Relaxed surfaces of Ti2ZrGe (P42/n)

Miller indices refer to the conventional cell with roughly a = 10.4 Å, c = 5.4 Å. A slab's termination, or an adsorbate's site, needn't be the most stable one. Unless it was free, the lattice is the bulk crystal's, which may come from another functional.

A (110) slab (16 Ge, 32 Ti and 16 Zr atoms), relaxed in RPBE:
64
Lattice="5.3929 0 0 0 14.9844 0 0 0 28.4248" pbc="T T F"
Ge 0.261 1.957 7.81
Ge 5.131 9.45 7.809
Zr 2.928 1.366 7.916
Zr 2.464 8.858 7.916
Ti 4.098 4.011 8.056
Zr 0.021 6.658 8.069
Ti 1.295 11.503 8.056
Zr 5.371 14.15 8.069
Ge 2.737 6.206 8.518
Ge 2.655 13.699 8.518
Ti 1.309 3.994 9.222
Ti 4.084 11.487 9.222
Ti 1.345 0.707 10.186
Ti 4.048 8.198 10.186
Ti 4.352 2.372 10.344
Ti 1.04 9.864 10.344
Ti 4.239 5.178 10.611
Ti 1.153 12.671 10.61
Ti 1.286 6.808 10.685
Ti 4.107 14.301 10.684
Ti 1.556 3.549 11.877
Ti 3.835 11.041 11.876
Ge 2.906 1.256 12.275
Ge 2.486 8.748 12.275
Zr 0.173 0.882 12.902
Ge 0.175 5.556 12.931
Zr 5.219 8.374 12.902
Ge 5.217 13.048 12.931
Zr 2.82 6.175 13.317
Zr 2.572 13.667 13.317
Ti 4.054 3.471 13.453
Ti 1.338 10.963 13.453
Ti 1.338 4.021 14.971
Ti 4.054 11.513 14.972
Zr 2.572 1.318 15.108
Zr 2.82 8.81 15.108
Ge 5.217 1.937 15.494
Zr 5.219 6.61 15.523
Ge 0.175 9.429 15.494
Zr 0.173 14.103 15.523
Ge 2.486 6.236 16.15
Ge 2.906 13.728 16.15
Ti 3.835 3.943 16.549
Ti 1.556 11.435 16.548
Ti 4.107 0.684 17.74
Ti 1.286 8.177 17.74
Ti 1.153 2.313 17.814
Ti 4.239 9.806 17.814
Ti 1.04 5.12 18.081
Ti 4.352 12.612 18.081
Ti 4.048 6.786 18.239
Ti 1.345 14.278 18.239
Ti 4.084 3.497 19.203
Ti 1.309 10.99 19.203
Ge 2.655 1.286 19.907
Ge 2.737 8.778 19.907
Zr 5.371 0.834 20.356
Ti 1.295 3.481 20.369
Zr 0.021 8.326 20.356
Ti 4.098 10.973 20.369
Zr 2.464 6.126 20.508
Zr 2.928 13.618 20.509
Ge 5.131 5.535 20.615
Ge 0.261 13.027 20.615

A (110) slab with H added as an adsorbate (32 Ge, 1 H, 64 Ti and 32 Zr atoms, net moment 1 μB), relaxed in RPBE with the first 64 atoms held:
129
Lattice="10.7859 0 0 0 14.9844 0 0 0 28.4248" pbc="T T F"
Ge 0.262 1.958 6.56
Ge 5.654 1.958 6.56
Ge 5.131 9.45 6.559
Ge 10.524 9.45 6.559
Zr 2.929 1.366 6.666
Zr 8.322 1.366 6.666
Zr 2.464 8.858 6.667
Zr 7.857 8.858 6.667
Ti 4.098 4.011 6.806
Ti 9.491 4.011 6.806
Zr 0.021 6.659 6.819
Zr 5.414 6.659 6.819
Ti 1.295 11.503 6.806
Ti 6.687 11.503 6.806
Zr 5.372 14.15 6.819
Zr 10.764 14.15 6.819
Ge 2.738 6.206 7.268
Ge 8.131 6.206 7.268
Ge 2.655 13.698 7.268
Ge 8.048 13.698 7.268
Ti 1.31 3.994 7.972
Ti 6.703 3.994 7.972
Ti 4.084 11.487 7.972
Ti 9.477 11.487 7.972
Ti 1.345 0.707 8.936
Ti 6.738 0.707 8.936
Ti 4.048 8.198 8.936
Ti 9.441 8.198 8.936
Ti 4.352 2.372 9.094
Ti 9.744 2.372 9.094
Ti 1.04 9.865 9.095
Ti 6.433 9.865 9.095
Ti 4.239 5.178 9.361
Ti 9.632 5.178 9.361
Ti 1.286 6.808 9.434
Ti 6.679 6.808 9.434
Ti 1.153 12.671 9.36
Ti 6.546 12.671 9.36
Ti 4.107 14.301 9.434
Ti 9.499 14.301 9.434
Ti 1.556 3.549 10.627
Ti 6.949 3.549 10.627
Ti 3.835 11.041 10.626
Ti 9.228 11.041 10.626
Ge 2.906 1.256 11.025
Ge 8.299 1.256 11.025
Ge 2.486 8.748 11.025
Ge 7.879 8.748 11.025
Zr 0.173 0.882 11.652
Zr 5.566 0.882 11.652
Ge 0.175 5.556 11.681
Ge 5.568 5.556 11.681
Zr 5.219 8.374 11.652
Zr 10.612 8.374 11.652
Ge 5.217 13.048 11.681
Ge 10.61 13.048 11.681
Zr 2.82 6.175 12.067
Zr 8.213 6.175 12.067
Zr 2.572 13.667 12.067
Zr 7.965 13.667 12.067
Ti 4.054 3.471 12.203
Ti 9.447 3.471 12.203
Ti 1.338 10.963 12.203
Ti 6.731 10.963 12.203
Ti 1.345 4.015 13.73
Ti 6.731 4.017 13.701
Ti 4.052 11.513 13.732
Ti 9.436 11.519 13.724
Zr 2.582 1.304 13.834
Zr 7.963 1.326 13.872
Zr 2.817 8.806 13.859
Zr 8.211 8.81 13.862
Ge 10.616 1.926 14.227
Ge 5.565 9.424 14.247
Ge 5.216 1.948 14.258
Zr 5.212 6.594 14.279
Zr 10.609 6.618 14.265
Ge 0.174 9.441 14.251
Zr 0.171 14.1 14.278
Zr 5.564 14.107 14.273
Ge 2.491 6.228 14.887
Ge 7.862 6.228 14.893
Ge 2.907 13.73 14.906
Ge 8.3 13.744 14.914
Ti 9.289 3.978 15.229
Ti 1.571 11.432 15.322
Ti 6.946 11.442 15.306
Ti 3.791 3.899 15.374
Ti 1.276 2.259 16.449
Ti 4.07 0.725 16.494
Ti 9.51 0.725 16.516
Ti 1.269 8.157 16.489
Ti 6.663 8.162 16.488
Ti 6.503 2.329 16.61
Ti 4.221 9.788 16.565
Ti 9.611 9.778 16.573
Ti 0.986 5.121 16.735
Ti 4.367 12.591 16.805
Ti 9.751 12.591 16.82
Ti 6.516 5.116 16.91
Ti 9.378 6.746 16.988
Ti 4.033 6.768 16.988
Ti 1.317 14.284 16.981
Ti 6.71 14.285 16.982
Ti 9.089 3.63 17.898
Ti 1.25 10.936 17.962
Ti 6.661 10.954 17.957
Ti 4.02 3.46 18.106
Ge 2.587 1.211 18.682
Ge 7.992 1.247 18.657
Ge 2.711 8.74 18.662
Ge 8.11 8.744 18.655
Ti 1.129 3.367 18.902
Zr 5.319 0.785 19.122
Zr 0.005 8.278 19.103
Zr 5.386 8.318 19.11
Ti 4.065 10.944 19.115
Ti 9.462 10.933 19.132
Zr 10.682 0.744 19.163
Ti 6.654 3.438 19.213
Zr 2.474 6.034 19.201
Zr 2.882 13.551 19.232
Zr 8.275 13.563 19.23
Ge 10.507 5.493 19.29
Ge 5.172 5.56 19.378
Zr 7.866 6.121 19.378
Ge 0.226 12.978 19.373
Ge 5.617 12.992 19.363
H 2.789 4.023 19.577

A (110) slab with H added as an adsorbate (32 Ge, 1 H, 64 Ti and 32 Zr atoms, net moment 0.5 μB), relaxed in RPBE with the first 64 atoms held:
129
Lattice="10.7859 0 0 0 14.9844 0 0 0 28.4248" pbc="T T F"
Ge 0.262 1.958 6.56
Ge 5.654 1.958 6.56
Ge 5.131 9.45 6.559
Ge 10.524 9.45 6.559
Zr 2.929 1.366 6.666
Zr 8.322 1.366 6.666
Zr 2.464 8.858 6.667
Zr 7.857 8.858 6.667
Ti 4.098 4.011 6.806
Ti 9.491 4.011 6.806
Zr 0.021 6.659 6.819
Zr 5.414 6.659 6.819
Ti 1.295 11.503 6.806
Ti 6.687 11.503 6.806
Zr 5.372 14.15 6.819
Zr 10.764 14.15 6.819
Ge 2.738 6.206 7.268
Ge 8.131 6.206 7.268
Ge 2.655 13.698 7.268
Ge 8.048 13.698 7.268
Ti 1.31 3.994 7.972
Ti 6.703 3.994 7.972
Ti 4.084 11.487 7.972
Ti 9.477 11.487 7.972
Ti 1.345 0.707 8.936
Ti 6.738 0.707 8.936
Ti 4.048 8.198 8.936
Ti 9.441 8.198 8.936
Ti 4.352 2.372 9.094
Ti 9.744 2.372 9.094
Ti 1.04 9.865 9.095
Ti 6.433 9.865 9.095
Ti 4.239 5.178 9.361
Ti 9.632 5.178 9.361
Ti 1.286 6.808 9.434
Ti 6.679 6.808 9.434
Ti 1.153 12.671 9.36
Ti 6.546 12.671 9.36
Ti 4.107 14.301 9.434
Ti 9.499 14.301 9.434
Ti 1.556 3.549 10.627
Ti 6.949 3.549 10.627
Ti 3.835 11.041 10.626
Ti 9.228 11.041 10.626
Ge 2.906 1.256 11.025
Ge 8.299 1.256 11.025
Ge 2.486 8.748 11.025
Ge 7.879 8.748 11.025
Zr 0.173 0.882 11.652
Zr 5.566 0.882 11.652
Ge 0.175 5.556 11.681
Ge 5.568 5.556 11.681
Zr 5.219 8.374 11.652
Zr 10.612 8.374 11.652
Ge 5.217 13.048 11.681
Ge 10.61 13.048 11.681
Zr 2.82 6.175 12.067
Zr 8.213 6.175 12.067
Zr 2.572 13.667 12.067
Zr 7.965 13.667 12.067
Ti 4.054 3.471 12.203
Ti 9.447 3.471 12.203
Ti 1.338 10.963 12.203
Ti 6.731 10.963 12.203
Ti 1.346 4.022 13.714
Ti 6.733 4.021 13.726
Ti 4.051 11.512 13.712
Ti 9.454 11.515 13.738
Zr 2.575 1.317 13.86
Zr 7.968 1.316 13.857
Zr 2.816 8.812 13.864
Zr 8.207 8.808 13.855
Ge 5.221 1.933 14.242
Ge 10.612 1.945 14.245
Ge 0.166 9.416 14.241
Ge 5.562 9.432 14.244
Zr 5.221 6.611 14.272
Zr 10.613 6.605 14.278
Zr 0.175 14.111 14.269
Zr 5.569 14.098 14.273
Ge 2.486 6.236 14.904
Ge 7.882 6.236 14.905
Ge 2.912 13.722 14.899
Ge 8.3 13.728 14.897
Ti 3.846 3.945 15.296
Ti 9.219 3.937 15.305
Ti 6.953 11.432 15.305
Ti 1.506 11.456 15.256
Ti 4.111 0.678 16.488
Ti 9.51 0.679 16.488
Ti 1.279 8.179 16.503
Ti 6.689 8.19 16.479
Ti 9.62 9.798 16.549
Ti 1.16 2.309 16.567
Ti 6.553 2.31 16.559
Ti 4.255 9.815 16.58
Ti 1.042 5.128 16.841
Ti 6.434 5.118 16.828
Ti 9.782 12.59 16.769
Ti 4.327 12.608 16.862
Ti 4.05 6.776 16.99
Ti 9.444 6.799 16.997
Ti 1.363 14.278 16.984
Ti 6.742 14.271 16.984
Ti 1.478 11.047 17.909
Ti 4.087 3.497 17.952
Ti 9.486 3.493 17.955
Ti 6.739 10.973 17.966
Ge 8.055 1.268 18.648
Ge 2.759 8.76 18.643
Ge 8.156 8.759 18.621
Ge 2.662 1.28 18.653
Zr 5.38 0.827 19.101
Zr 10.771 0.83 19.104
Ti 1.3 3.472 19.123
Ti 6.703 3.469 19.116
Zr 5.445 8.312 19.097
Ti 4.118 10.95 19.152
Ti 9.612 10.876 19.206
Zr 8.329 13.585 19.229
Ge 10.546 5.547 19.346
Zr 2.483 6.113 19.264
Zr 7.875 6.119 19.269
Zr 0.053 8.343 19.256
Ge 0.268 13.025 19.3
Zr 2.937 13.618 19.298
Ge 5.15 5.523 19.363
Ge 5.662 13.017 19.371
H 10.307 9.76 20.578

A (110) slab (32 Ge, 64 Ti and 32 Zr atoms, net moment 0.1 μB), relaxed in RPBE with the first 64 atoms held:
128
Lattice="10.7859 0 0 0 14.9844 0 0 0 28.4248" pbc="T T F"
Ge 0.262 1.958 6.56
Ge 5.654 1.958 6.56
Ge 5.131 9.45 6.559
Ge 10.524 9.45 6.559
Zr 2.929 1.366 6.666
Zr 8.322 1.366 6.666
Zr 2.464 8.858 6.667
Zr 7.857 8.858 6.667
Ti 4.098 4.011 6.806
Ti 9.491 4.011 6.806
Zr 0.021 6.659 6.819
Zr 5.414 6.659 6.819
Ti 1.295 11.503 6.806
Ti 6.687 11.503 6.806
Zr 5.372 14.15 6.819
Zr 10.764 14.15 6.819
Ge 2.738 6.206 7.268
Ge 8.131 6.206 7.268
Ge 2.655 13.698 7.268
Ge 8.048 13.698 7.268
Ti 1.31 3.994 7.972
Ti 6.703 3.994 7.972
Ti 4.084 11.487 7.972
Ti 9.477 11.487 7.972
Ti 1.345 0.707 8.936
Ti 6.738 0.707 8.936
Ti 4.048 8.198 8.936
Ti 9.441 8.198 8.936
Ti 4.352 2.372 9.094
Ti 9.744 2.372 9.094
Ti 1.04 9.865 9.095
Ti 6.433 9.865 9.095
Ti 4.239 5.178 9.361
Ti 9.632 5.178 9.361
Ti 1.286 6.808 9.434
Ti 6.679 6.808 9.434
Ti 1.153 12.671 9.36
Ti 6.546 12.671 9.36
Ti 4.107 14.301 9.434
Ti 9.499 14.301 9.434
Ti 1.556 3.549 10.627
Ti 6.949 3.549 10.627
Ti 3.835 11.041 10.626
Ti 9.228 11.041 10.626
Ge 2.906 1.256 11.025
Ge 8.299 1.256 11.025
Ge 2.486 8.748 11.025
Ge 7.879 8.748 11.025
Zr 0.173 0.882 11.652
Zr 5.566 0.882 11.652
Ge 0.175 5.556 11.681
Ge 5.568 5.556 11.681
Zr 5.219 8.374 11.652
Zr 10.612 8.374 11.652
Ge 5.217 13.048 11.681
Ge 10.61 13.048 11.681
Zr 2.82 6.175 12.067
Zr 8.213 6.175 12.067
Zr 2.572 13.667 12.067
Zr 7.965 13.667 12.067
Ti 4.054 3.471 12.203
Ti 9.447 3.471 12.203
Ti 1.338 10.963 12.203
Ti 6.731 10.963 12.203
Ti 1.335 4.021 13.725
Ti 6.729 4.022 13.722
Ti 4.051 11.514 13.72
Ti 9.445 11.513 13.719
Zr 2.57 1.318 13.857
Zr 7.963 1.319 13.858
Zr 2.821 8.81 13.858
Zr 8.213 8.81 13.858
Ge 5.214 1.939 14.244
Ge 10.608 1.936 14.243
Ge 0.177 9.432 14.245
Ge 5.57 9.433 14.247
Zr 5.217 6.612 14.272
Zr 10.608 6.612 14.273
Zr 0.174 14.1 14.273
Zr 5.567 14.102 14.272
Ge 2.483 6.239 14.902
Ge 7.878 6.236 14.9
Ge 2.906 13.73 14.9
Ge 8.299 13.729 14.899
Ti 3.83 3.945 15.301
Ti 9.223 3.939 15.301
Ti 1.571 11.429 15.309
Ti 6.965 11.43 15.31
Ti 4.104 0.683 16.489
Ti 9.497 0.682 16.489
Ti 1.281 8.177 16.491
Ti 6.672 8.173 16.49
Ti 1.15 2.311 16.562
Ti 6.542 2.305 16.564
Ti 4.231 9.798 16.566
Ti 9.626 9.8 16.562
Ti 1.047 5.114 16.837
Ti 6.424 5.117 16.821
Ti 4.356 12.611 16.825
Ti 9.749 12.613 16.825
Ti 4.045 6.786 16.991
Ti 9.44 6.783 16.989
Ti 1.342 14.278 16.987
Ti 6.734 14.273 16.988
Ti 4.089 3.494 17.958
Ti 9.49 3.488 17.954
Ti 1.281 10.978 17.962
Ti 6.666 10.977 17.962
Ge 2.653 1.283 18.656
Ge 8.045 1.279 18.657
Ge 2.728 8.772 18.663
Ge 8.12 8.775 18.657
Zr 5.368 0.83 19.103
Zr 10.764 0.828 19.103
Ti 1.298 3.479 19.13
Ti 6.688 3.479 19.11
Zr 0.01 8.322 19.105
Zr 5.405 8.322 19.111
Ti 4.087 10.971 19.12
Ti 9.48 10.972 19.113
Zr 7.857 6.121 19.248
Zr 2.466 6.117 19.267
Zr 2.916 13.614 19.256
Zr 8.31 13.611 19.256
Ge 5.132 5.531 19.367
Ge 10.526 5.532 19.366
Ge 0.251 13.022 19.37
Ge 5.643 13.023 19.37

A (110) slab with N added as an adsorbate (32 Ge, 1 N, 64 Ti and 32 Zr atoms, net moment 1.9 μB), relaxed in RPBE with the first 64 atoms held:
129
Lattice="10.7859 0 0 0 14.9844 0 0 0 28.4248" pbc="T T F"
Ge 0.262 1.958 6.56
Ge 5.654 1.958 6.56
Ge 5.131 9.45 6.559
Ge 10.524 9.45 6.559
Zr 2.929 1.366 6.666
Zr 8.322 1.366 6.666
Zr 2.464 8.858 6.667
Zr 7.857 8.858 6.667
Ti 4.098 4.011 6.806
Ti 9.491 4.011 6.806
Zr 0.021 6.659 6.819
Zr 5.414 6.659 6.819
Ti 1.295 11.503 6.806
Ti 6.687 11.503 6.806
Zr 5.372 14.15 6.819
Zr 10.764 14.15 6.819
Ge 2.738 6.206 7.268
Ge 8.131 6.206 7.268
Ge 2.655 13.698 7.268
Ge 8.048 13.698 7.268
Ti 1.31 3.994 7.972
Ti 6.703 3.994 7.972
Ti 4.084 11.487 7.972
Ti 9.477 11.487 7.972
Ti 1.345 0.707 8.936
Ti 6.738 0.707 8.936
Ti 4.048 8.198 8.936
Ti 9.441 8.198 8.936
Ti 4.352 2.372 9.094
Ti 9.744 2.372 9.094
Ti 1.04 9.865 9.095
Ti 6.433 9.865 9.095
Ti 4.239 5.178 9.361
Ti 9.632 5.178 9.361
Ti 1.286 6.808 9.434
Ti 6.679 6.808 9.434
Ti 1.153 12.671 9.36
Ti 6.546 12.671 9.36
Ti 4.107 14.301 9.434
Ti 9.499 14.301 9.434
Ti 1.556 3.549 10.627
Ti 6.949 3.549 10.627
Ti 3.835 11.041 10.626
Ti 9.228 11.041 10.626
Ge 2.906 1.256 11.025
Ge 8.299 1.256 11.025
Ge 2.486 8.748 11.025
Ge 7.879 8.748 11.025
Zr 0.173 0.882 11.652
Zr 5.566 0.882 11.652
Ge 0.175 5.556 11.681
Ge 5.568 5.556 11.681
Zr 5.219 8.374 11.652
Zr 10.612 8.374 11.652
Ge 5.217 13.048 11.681
Ge 10.61 13.048 11.681
Zr 2.82 6.175 12.067
Zr 8.213 6.175 12.067
Zr 2.572 13.667 12.067
Zr 7.965 13.667 12.067
Ti 4.054 3.471 12.203
Ti 9.447 3.471 12.203
Ti 1.338 10.963 12.203
Ti 6.731 10.963 12.203
Ti 1.358 4.02 13.727
Ti 4.053 11.513 13.719
Ti 9.446 11.516 13.72
Ti 6.723 4.024 13.755
Zr 2.568 1.325 13.855
Zr 7.957 1.319 13.851
Zr 2.82 8.802 13.858
Zr 8.216 8.81 13.86
Ge 10.607 1.94 14.234
Ge 0.178 9.43 14.24
Ge 5.568 9.426 14.238
Ge 5.206 1.947 14.254
Zr 5.214 6.604 14.281
Zr 10.613 6.605 14.273
Zr 0.17 14.105 14.27
Zr 5.563 14.107 14.269
Ge 2.493 6.224 14.909
Ge 7.876 6.239 14.91
Ge 2.907 13.74 14.9
Ge 8.296 13.733 14.898
Ti 9.203 3.923 15.292
Ti 1.557 11.441 15.302
Ti 6.937 11.447 15.266
Ti 3.835 3.923 15.388
Ti 4.12 0.727 16.49
Ti 9.485 0.705 16.468
Ti 1.156 2.294 16.549
Ti 6.644 2.369 16.503
Ti 1.292 8.183 16.481
Ti 6.67 8.18 16.492
Ti 4.225 9.822 16.538
Ti 9.652 9.836 16.556
Ti 1.052 5.128 16.847
Ti 6.434 5.095 16.841
Ti 9.736 12.626 16.832
Ti 4.364 12.653 16.836
Ti 4.066 6.825 16.982
Ti 9.439 6.791 16.984
Ti 1.346 14.274 16.979
Ti 6.735 14.325 16.982
Ti 9.517 3.49 17.907
Ti 6.755 11.03 17.919
Ti 1.29 10.996 17.954
Ti 4.086 3.483 18.25
Ge 2.598 1.211 18.597
Ge 8.029 1.276 18.62
Ge 2.737 8.777 18.64
Ge 8.152 8.825 18.615
Zr 10.732 0.822 19.092
Ti 1.297 3.462 19.122
Zr 0.035 8.339 19.088
Zr 5.426 8.439 19.113
Ti 4.074 10.975 19.079
Ti 9.49 10.986 19.131
Zr 5.332 0.781 19.239
Ti 6.821 3.491 19.292
Ge 10.551 5.545 19.344
Zr 2.53 6.115 19.268
Zr 7.915 6.235 19.287
Zr 2.902 13.568 19.269
Zr 8.296 13.617 19.276
Ge 5.233 5.719 19.366
Ge 0.236 13.037 19.366
Ge 5.649 12.986 19.36
N 5.179 2.77 19.71
